Relaxed structures: Hg0.3125Zn0.6875Se0.375Te0.625/Zn0.375Mg0.625Te on CdS0.5Te0.5(001)

Each layer is strained to the substrate's lattice, and an alloy is one quasirandom cell.

Bulk Zn0.375Mg0.625Te, strained in its (001) plane (10 Mg, 16 Te and 6 Zn atoms), relaxed in r2SCAN+rVV10:
32
Lattice="8.761 0 0 0 8.761 0 0 0 12.9436" pbc="T T T"
Mg 4.382 0.034 0.82
Zn 0.002 0.03 0.879
Mg -0.001 4.361 0.875
Mg 4.38 4.362 0.873
Te 2.124 0.063 2.451
Te 6.641 0.062 2.452
Te 2.19 4.304 2.559
Te 6.573 4.305 2.56
Zn 2.165 2.145 4.087
Zn 6.61 2.145 4.088
Mg 2.161 6.598 4.102
Mg 6.6 6.598 4.103
Te 4.387 2.11 5.564
Te 0.007 2.177 5.659
Te 4.381 6.646 5.716
Te 0.002 6.566 5.804
Zn 0.011 0.029 7.236
Zn 4.39 0.043 7.211
Zn 0.007 4.337 7.232
Mg 4.381 4.345 7.232
Te 2.203 0.021 8.729
Te 6.575 0.015 8.725
Te 2.111 4.376 8.821
Te 6.656 4.371 8.815
Mg 2.139 2.168 10.469
Mg 6.599 2.163 10.462
Mg 2.138 6.61 10.468
Mg 6.595 6.602 10.463
Te 4.374 2.211 12.084
Te 4.371 6.565 12.122
Te 8.75 2.115 12.2
Te 8.75 6.657 12.237

A superlattice of the two layers (6 Hg, 15 Mg, 11 Se, 37 Te and 27 Zn atoms), relaxed in r2SCAN:
96
Lattice="8.761 0 0 0 8.761 0 0 0 37.1107" pbc="T T T"
Zn 0.103 0.062 0.729
Zn 4.279 0.077 0.687
Zn 4.272 4.28 0.696
Zn 0.089 4.299 0.784
Te 6.549 0.049 2.108
Se 2.209 0.156 2.076
Se 2.218 4.21 2.121
Te 6.518 4.323 2.166
Hg 2.254 6.584 3.514
Zn 6.435 6.594 3.528
Zn 2.214 2.16 3.561
Zn 6.548 2.158 3.693
Se 0.023 2.153 4.879
Se 4.361 2.062 4.978
Te 8.63 6.57 4.976
Se 4.491 6.68 5.033
Zn 4.425 0.004 6.411
Hg 8.705 4.241 6.544
Hg 4.439 4.338 6.468
Hg 8.713 0.093 6.638
Te 2.348 8.673 8.073
Te 6.406 0.04 8.241
Te 2.216 4.472 8.172
Te 6.541 4.34 8.352
Hg 2.277 2.163 9.739
Zn 2.226 6.601 9.711
Zn 6.542 6.599 9.768
Zn 6.427 2.163 9.863
Te 0.041 6.593 11.233
Te 8.68 2.165 11.291
Te 4.349 6.568 11.297
Se 4.457 2.187 11.361
Zn 4.325 0.102 12.707
Zn 4.329 4.271 12.729
Zn 0.087 4.377 12.736
Zn 0.089 8.76 12.789
Se 2.227 0.129 14.07
Se 2.209 4.236 14.069
Te 6.581 4.377 14.193
Te 6.556 8.756 14.182
Zn 2.191 2.174 15.502
Hg 2.225 6.566 15.514
Zn 6.592 2.174 15.669
Zn 6.481 6.576 15.666
Se 0.055 2.121 16.916
Se 4.345 2.199 16.873
Se 4.46 6.566 17.074
Te 8.691 6.632 17.126
Mg 4.387 0.072 18.348
Mg 4.388 4.312 18.376
Zn 0.028 0.173 18.476
Mg 0.027 4.174 18.488
Te 2.158 0.105 20.034
Te 6.634 0.124 20.019
Te 2.232 4.297 20.132
Te 6.561 4.284 20.117
Mg 6.611 6.611 21.629
Zn 2.194 2.168 21.707
Zn 6.591 2.169 21.711
Mg 2.168 6.609 21.655
Te 4.391 2.126 23.214
Te 0.012 2.193 23.264
Te 4.395 6.654 23.284
Te 0.002 6.575 23.369
Zn 0.008 0.029 24.834
Zn 4.387 0.027 24.834
Zn 0.007 4.361 24.84
Mg 4.384 4.378 24.858
Te 6.579 0.018 26.35
Te 2.194 0.018 26.356
Te 6.659 4.386 26.448
Te 2.111 4.386 26.456
Mg 2.151 2.167 28.108
Mg 6.607 2.167 28.095
Mg 2.151 6.617 28.114
Mg 6.609 6.617 28.102
Te 4.386 2.196 29.737
Te 4.386 6.579 29.767
Te 8.751 2.113 29.852
Te 8.753 6.669 29.882
Mg 4.393 0.027 31.445
Mg 4.395 4.366 31.445
Zn 8.745 0.03 31.499
Mg 8.741 4.372 31.457
Te 6.63 0.043 33.117
Te 2.126 0.056 33.065
Te 2.188 4.324 33.114
Te 6.567 4.34 33.174
Zn 2.161 2.177 34.658
Zn 6.591 2.177 34.705
Mg 2.166 6.578 34.711
Mg 6.586 6.582 34.816
Te 0.02 2.194 36.247
Te 4.351 2.173 36.175
Te 4.327 6.565 36.425
Te 0.046 6.551 36.475
